Relaxed structures from a DFT study of cyclo[C(CH2CH2)CHCHCHCHCH] adsorbed on Ru(10-15)

They can include metastable forms and reference structures, such as a clean host or a free molecule. Learned potentials proposed many of the starting structures, and made any amorphous part.

A slab (C8H9Ru80), relaxed in rev-vdW-DF2 with the first 40 atoms held:
97
Lattice="12.5651 0 0 -1.1695 10.7792 0 0 0 25" pbc="T T F"
Ru 6.883 0.747 6
Ru 6.591 3.442 6
Ru 6.299 6.136 6
Ru 6.006 8.831 6
Ru 0.308 0.034 6.134
Ru 0.016 2.728 6.134
Ru -0.276 5.423 6.134
Ru -0.569 8.118 6.134
Ru 4.544 1.856 6.803
Ru 4.252 4.551 6.803
Ru 3.96 7.246 6.803
Ru 3.667 9.941 6.803
Ru 10.535 1.143 6.937
Ru 10.242 3.838 6.937
Ru 9.95 6.533 6.937
Ru 9.657 9.227 6.937
Ru 2.498 0.271 7.607
Ru 2.205 2.966 7.607
Ru 1.913 5.661 7.607
Ru 1.621 8.355 7.607
Ru 8.196 2.252 7.741
Ru 7.903 4.947 7.741
Ru 7.611 7.642 7.741
Ru 7.318 10.337 7.741
Ru 0.159 1.381 8.411
Ru -0.134 4.075 8.411
Ru -0.426 6.77 8.411
Ru -0.718 9.465 8.411
Ru 6.149 0.667 8.544
Ru 5.857 3.362 8.544
Ru 5.564 6.057 8.544
Ru 5.272 8.752 8.544
Ru 10.385 2.49 9.214
Ru 10.092 5.185 9.214
Ru 9.8 7.88 9.214
Ru 9.508 10.574 9.214
Ru 3.81 1.777 9.348
Ru 3.518 4.471 9.348
Ru 3.225 7.166 9.348
Ru 2.933 9.861 9.348
Ru 8.348 0.903 10.005
Ru 8.054 3.601 10.003
Ru 7.765 6.298 10.008
Ru 7.47 8.993 10.006
Ru 1.768 0.194 10.123
Ru 1.475 2.887 10.122
Ru 1.182 5.582 10.119
Ru 0.892 8.276 10.118
Ru 6.004 2.014 10.792
Ru 5.71 4.711 10.793
Ru 5.423 7.407 10.793
Ru 5.13 10.1 10.794
Ru 11.967 1.31 10.948
Ru 11.701 3.988 10.931
Ru 11.091 9.375 10.947
Ru 11.39 6.687 10.951
Ru 3.932 0.429 11.641
Ru 3.64 3.115 11.645
Ru 3.349 5.822 11.641
Ru 3.06 8.513 11.641
Ru 9.618 2.393 11.717
Ru 9.333 5.115 11.71
Ru 9.054 7.798 11.726
Ru 8.756 10.494 11.733
Ru 1.578 1.513 12.328
Ru 1.36 4.237 12.322
Ru 0.999 6.957 12.323
Ru 0.697 9.615 12.332
Ru 7.553 0.823 12.471
Ru 7.255 3.514 12.467
Ru 6.967 6.211 12.47
Ru 6.674 8.905 12.473
Ru 11.883 2.663 13.142
Ru 11.611 5.36 13.145
Ru 11.366 8.05 13.128
Ru 11.013 10.733 13.086
Ru 5.327 1.942 13.23
Ru 5.036 4.638 13.229
Ru 4.742 7.332 13.229
Ru 4.447 10.027 13.228
H 9.2 4.053 14.808
C 10.284 4.101 14.947
H 9.032 6.441 14.988
C 10.995 2.864 15.135
C 0.478 4.201 15.109
H 1.573 4.257 15.127
C 10.601 7.93 15.084
C -0.26 5.421 15.231
C 10.868 5.383 15.19
C -0.144 2.919 15.255
H 9.863 8.733 15.251
H 10.431 1.964 15.389
H 0.274 6.337 15.485
C 10.002 6.583 15.497
H 0.444 2.072 15.608
H 11.503 8.177 15.679
H 9.782 6.586 16.586

A slab (C8H9Ru80), relaxed in rev-vdW-DF2 with the first 40 atoms held:
97
Lattice="12.5651 0 0 -1.1695 10.7792 0 0 0 25" pbc="T T F"
Ru 6.883 0.747 6
Ru 6.591 3.442 6
Ru 6.299 6.136 6
Ru 6.006 8.831 6
Ru 0.308 0.034 6.134
Ru 0.016 2.728 6.134
Ru -0.276 5.423 6.134
Ru -0.569 8.118 6.134
Ru 4.544 1.856 6.803
Ru 4.252 4.551 6.803
Ru 3.96 7.246 6.803
Ru 3.667 9.941 6.803
Ru 10.535 1.143 6.937
Ru 10.242 3.838 6.937
Ru 9.95 6.533 6.937
Ru 9.657 9.227 6.937
Ru 2.498 0.271 7.607
Ru 2.205 2.966 7.607
Ru 1.913 5.661 7.607
Ru 1.621 8.355 7.607
Ru 8.196 2.252 7.741
Ru 7.903 4.947 7.741
Ru 7.611 7.642 7.741
Ru 7.318 10.337 7.741
Ru 0.159 1.381 8.411
Ru -0.134 4.075 8.411
Ru -0.426 6.77 8.411
Ru -0.718 9.465 8.411
Ru 6.149 0.667 8.544
Ru 5.857 3.362 8.544
Ru 5.564 6.057 8.544
Ru 5.272 8.752 8.544
Ru 10.385 2.49 9.214
Ru 10.092 5.185 9.214
Ru 9.8 7.88 9.214
Ru 9.508 10.574 9.214
Ru 3.81 1.777 9.348
Ru 3.518 4.471 9.348
Ru 3.225 7.166 9.348
Ru 2.933 9.861 9.348
Ru 8.349 0.908 10.008
Ru 8.055 3.603 10.007
Ru 7.763 6.292 10.005
Ru 7.469 8.99 10.003
Ru 1.767 0.192 10.119
Ru 1.477 2.886 10.118
Ru 1.183 5.583 10.123
Ru 0.89 8.277 10.122
Ru 6.008 2.017 10.793
Ru 5.715 4.71 10.794
Ru 5.419 7.404 10.792
Ru 5.125 10.101 10.793
Ru 11.675 3.986 10.946
Ru 11.116 9.378 10.93
Ru 11.975 1.297 10.95
Ru 11.381 6.7 10.951
Ru 3.933 0.431 11.641
Ru 3.644 3.123 11.641
Ru 3.347 5.819 11.641
Ru 3.055 8.504 11.645
Ru 9.639 2.409 11.727
Ru 9.341 5.104 11.733
Ru 9.034 7.782 11.717
Ru 8.747 10.504 11.708
Ru 1.584 1.565 12.324
Ru 1.282 4.224 12.331
Ru 0.994 6.904 12.329
Ru 0.773 9.625 12.32
Ru 7.551 0.821 12.47
Ru 7.258 3.515 12.473
Ru 6.968 6.213 12.47
Ru 6.669 8.902 12.466
Ru 11.956 2.661 13.129
Ru 11.599 5.342 13.087
Ru 11.293 8.053 13.145
Ru 11.021 10.748 13.143
Ru 5.326 1.942 13.229
Ru 5.032 4.637 13.228
Ru 4.742 7.331 13.23
Ru 4.451 10.027 13.229
H 8.571 9.505 14.77
C 9.655 9.514 14.921
H 9.638 1.096 15.013
C 11.242 2.547 15.103
C 10.319 8.249 15.105
C -0.153 9.506 15.142
H 0.942 9.522 15.181
C -0.848 10.758 15.233
C 10.279 10.771 15.187
H 10.528 3.366 15.294
H 9.717 7.365 15.322
C -0.824 8.254 15.283
H 0.886 0.874 15.494
C 10.616 1.211 15.512
H -0.28 7.382 15.647
H 12.162 2.764 15.682
H 10.409 1.21 16.604

A slab (C8H9Ru80), relaxed in rev-vdW-DF2 with the first 40 atoms held:
97
Lattice="12.5651 0 0 -1.1695 10.7792 0 0 0 25" pbc="T T F"
Ru 6.883 0.747 6
Ru 6.591 3.442 6
Ru 6.299 6.136 6
Ru 6.006 8.831 6
Ru 0.308 0.034 6.134
Ru 0.016 2.728 6.134
Ru -0.276 5.423 6.134
Ru -0.569 8.118 6.134
Ru 4.544 1.856 6.803
Ru 4.252 4.551 6.803
Ru 3.96 7.246 6.803
Ru 3.667 9.941 6.803
Ru 10.535 1.143 6.937
Ru 10.242 3.838 6.937
Ru 9.95 6.533 6.937
Ru 9.657 9.227 6.937
Ru 2.498 0.271 7.607
Ru 2.205 2.966 7.607
Ru 1.913 5.661 7.607
Ru 1.621 8.355 7.607
Ru 8.196 2.252 7.741
Ru 7.903 4.947 7.741
Ru 7.611 7.642 7.741
Ru 7.318 10.337 7.741
Ru 0.159 1.381 8.411
Ru -0.134 4.075 8.411
Ru -0.426 6.77 8.411
Ru -0.718 9.465 8.411
Ru 6.149 0.667 8.544
Ru 5.857 3.362 8.544
Ru 5.564 6.057 8.544
Ru 5.272 8.752 8.544
Ru 10.385 2.49 9.214
Ru 10.092 5.185 9.214
Ru 9.8 7.88 9.214
Ru 9.508 10.574 9.214
Ru 3.81 1.777 9.348
Ru 3.518 4.471 9.348
Ru 3.225 7.166 9.348
Ru 2.933 9.861 9.348
Ru 8.347 0.904 10.005
Ru 8.052 3.6 10
Ru 7.766 6.299 10.009
Ru 7.471 8.988 10.008
Ru 1.769 0.193 10.118
Ru 1.475 2.885 10.121
Ru 1.184 5.582 10.122
Ru 0.893 8.273 10.12
Ru 6.006 2.013 10.791
Ru 5.708 4.708 10.791
Ru 5.422 7.406 10.794
Ru 5.13 10.101 10.793
Ru 11.691 4.004 10.924
Ru 11.086 9.392 10.949
Ru 11.977 1.299 10.952
Ru 11.391 6.676 10.954
Ru 3.933 0.426 11.641
Ru 3.643 3.121 11.643
Ru 3.347 5.819 11.645
Ru 3.056 8.51 11.64
Ru 9.621 2.393 11.714
Ru 9.323 5.108 11.718
Ru 9.05 7.798 11.733
Ru 8.761 10.496 11.722
Ru 1.609 1.509 12.324
Ru 1.326 4.233 12.315
Ru 1.01 6.952 12.324
Ru 0.697 9.617 12.332
Ru 7.55 0.822 12.469
Ru 7.255 3.513 12.466
Ru 6.966 6.209 12.469
Ru 6.672 8.903 12.473
Ru 11.891 2.655 13.14
Ru 11.307 8.045 13.089
Ru 11.086 10.745 13.126
Ru 5.327 1.941 13.227
Ru 5.035 4.638 13.229
Ru 11.606 5.348 13.156
Ru 4.738 7.331 13.23
Ru 4.448 10.025 13.229
C 10.569 2.959 14.931
C 10.287 4.385 14.911
H 9.242 4.698 14.859
H 10.397 0.062 15.019
H 9.719 2.273 14.961
C 0.351 3.455 15.115
C 0.071 4.891 15.144
C 10.325 10.747 15.08
C 11.877 2.494 15.302
H 1.386 3.138 15.267
C 11.284 5.327 15.29
H 0.893 5.566 15.385
H 10.545 9.778 15.566
H 11.026 6.31 15.687
H 0.669 0.971 15.913
C 12.143 1.117 15.864
H 11.783 1.102 16.916

A slab (C8H9Ru80), relaxed in rev-vdW-DF2 with the first 40 atoms held:
97
Lattice="12.5651 0 0 -1.1695 10.7792 0 0 0 25" pbc="T T F"
Ru 6.883 0.747 6
Ru 6.591 3.442 6
Ru 6.299 6.136 6
Ru 6.006 8.831 6
Ru 0.308 0.034 6.134
Ru 0.016 2.728 6.134
Ru -0.276 5.423 6.134
Ru -0.569 8.118 6.134
Ru 4.544 1.856 6.803
Ru 4.252 4.551 6.803
Ru 3.96 7.246 6.803
Ru 3.667 9.941 6.803
Ru 10.535 1.143 6.937
Ru 10.242 3.838 6.937
Ru 9.95 6.533 6.937
Ru 9.657 9.227 6.937
Ru 2.498 0.271 7.607
Ru 2.205 2.966 7.607
Ru 1.913 5.661 7.607
Ru 1.621 8.355 7.607
Ru 8.196 2.252 7.741
Ru 7.903 4.947 7.741
Ru 7.611 7.642 7.741
Ru 7.318 10.337 7.741
Ru 0.159 1.381 8.411
Ru -0.134 4.075 8.411
Ru -0.426 6.77 8.411
Ru -0.718 9.465 8.411
Ru 6.149 0.667 8.544
Ru 5.857 3.362 8.544
Ru 5.564 6.057 8.544
Ru 5.272 8.752 8.544
Ru 10.385 2.49 9.214
Ru 10.092 5.185 9.214
Ru 9.8 7.88 9.214
Ru 9.508 10.574 9.214
Ru 3.81 1.777 9.348
Ru 3.518 4.471 9.348
Ru 3.225 7.166 9.348
Ru 2.933 9.861 9.348
Ru 8.346 0.904 10.007
Ru 8.056 3.601 10.006
Ru 7.755 6.295 10.012
Ru 7.471 8.988 10.013
Ru 1.775 0.193 10.119
Ru 1.472 2.896 10.127
Ru 1.173 5.576 10.116
Ru 0.896 8.279 10.117
Ru 6.005 2.015 10.79
Ru 5.705 4.703 10.797
Ru 5.412 7.409 10.794
Ru 5.129 10.097 10.792
Ru 11.96 1.297 10.93
Ru 11.693 3.994 10.934
Ru 11.377 6.693 10.918
Ru 11.087 9.386 10.931
Ru 3.932 0.42 11.649
Ru 3.643 3.13 11.641
Ru 3.343 5.811 11.592
Ru 3.06 8.505 11.649
Ru 9.624 2.41 11.73
Ru 9.327 5.094 11.734
Ru 8.751 10.496 11.742
Ru 9.033 7.789 11.75
Ru 1.583 1.503 12.306
Ru 0.987 6.959 12.298
Ru 0.698 9.621 12.317
Ru 1.322 4.245 12.435
Ru 7.547 0.817 12.471
Ru 7.26 3.513 12.471
Ru 6.967 6.208 12.471
Ru 6.671 8.898 12.477
Ru 11.895 2.638 13.125
Ru 11.564 5.372 13.115
Ru 11.302 8.076 13.069
Ru 11.024 10.705 13.075
Ru 5.321 1.942 13.218
Ru 4.446 10.018 13.226
Ru 5.008 4.616 13.256
Ru 4.698 7.316 13.271
H 2.661 3.338 14.743
C 1.636 3.709 14.664
C 1.407 5.104 14.749
H 2.171 7.107 14.745
C 3.969 5.91 14.829
C 0.56 2.752 14.961
C 0.037 5.566 15.019
C 2.478 6.113 15.132
H 4.305 4.886 15.194
H 0.869 1.76 15.302
C 11.808 3.216 15.268
C 11.539 4.633 15.252
H -0.062 6.58 15.42
H 4.555 6.587 15.495
H 10.606 4.988 15.696
H 11.092 2.55 15.755
H 2.375 6.204 16.237

A slab (C8H9Ru80), relaxed in rev-vdW-DF2 with the first 40 atoms held:
97
Lattice="12.5651 0 0 -1.1695 10.7792 0 0 0 25" pbc="T T F"
Ru 6.883 0.747 6
Ru 6.591 3.442 6
Ru 6.299 6.136 6
Ru 6.006 8.831 6
Ru 0.308 0.034 6.134
Ru 0.016 2.728 6.134
Ru -0.276 5.423 6.134
Ru -0.569 8.118 6.134
Ru 4.544 1.856 6.803
Ru 4.252 4.551 6.803
Ru 3.96 7.246 6.803
Ru 3.667 9.941 6.803
Ru 10.535 1.143 6.937
Ru 10.242 3.838 6.937
Ru 9.95 6.533 6.937
Ru 9.657 9.227 6.937
Ru 2.498 0.271 7.607
Ru 2.205 2.966 7.607
Ru 1.913 5.661 7.607
Ru 1.621 8.355 7.607
Ru 8.196 2.252 7.741
Ru 7.903 4.947 7.741
Ru 7.611 7.642 7.741
Ru 7.318 10.337 7.741
Ru 0.159 1.381 8.411
Ru -0.134 4.075 8.411
Ru -0.426 6.77 8.411
Ru -0.718 9.465 8.411
Ru 6.149 0.667 8.544
Ru 5.857 3.362 8.544
Ru 5.564 6.057 8.544
Ru 5.272 8.752 8.544
Ru 10.385 2.49 9.214
Ru 10.092 5.185 9.214
Ru 9.8 7.88 9.214
Ru 9.508 10.574 9.214
Ru 3.81 1.777 9.348
Ru 3.518 4.471 9.348
Ru 3.225 7.166 9.348
Ru 2.933 9.861 9.348
Ru 8.348 0.908 10.017
Ru 8.051 3.602 10.025
Ru 7.763 6.297 10.011
Ru 7.473 8.991 10.008
Ru 1.771 0.191 10.116
Ru 1.474 2.885 10.114
Ru 1.182 5.584 10.113
Ru 0.891 8.276 10.115
Ru 6.005 2.012 10.765
Ru 5.705 4.713 10.779
Ru 5.417 7.408 10.784
Ru 5.122 10.1 10.774
Ru 11.97 1.297 10.935
Ru 11.679 3.993 10.932
Ru 11.385 6.689 10.932
Ru 11.094 9.384 10.934
Ru 3.925 0.423 11.649
Ru 3.614 3.117 11.609
Ru 3.33 5.811 11.648
Ru 3.043 8.511 11.645
Ru 9.636 2.408 11.732
Ru 9.343 5.107 11.732
Ru 9.04 7.799 11.746
Ru 8.751 10.493 11.74
Ru 1.575 1.533 12.328
Ru 1.287 4.228 12.325
Ru 0.982 6.922 12.332
Ru 0.702 9.617 12.324
Ru 7.559 0.807 12.452
Ru 6.978 6.234 12.45
Ru 6.681 8.896 12.456
Ru 7.29 3.527 12.558
Ru 11.889 2.653 13.081
Ru 11.591 5.344 13.077
Ru 11.298 8.045 13.081
Ru 11.009 10.737 13.083
Ru 4.723 7.355 13.208
Ru 5.259 1.884 13.264
Ru 4.939 4.692 13.269
Ru 4.418 10.005 13.263
C 7.631 2.956 14.731
H 8.674 2.632 14.789
C 7.357 4.352 14.767
H 8.199 5.048 14.822
H 8.054 0.403 15.076
C 6.604 1.976 15.095
C 6.039 4.83 15.157
C 4.96 10.235 15.293
C 5.293 2.454 15.388
C 5.001 3.871 15.374
C 7.081 0.615 15.565
H 5.96 5.834 15.58
H 5.393 9.298 15.68
H 4.058 4.199 15.819
H 3.975 10.374 15.78
H 4.571 1.787 15.869
H 7.31 0.693 16.651
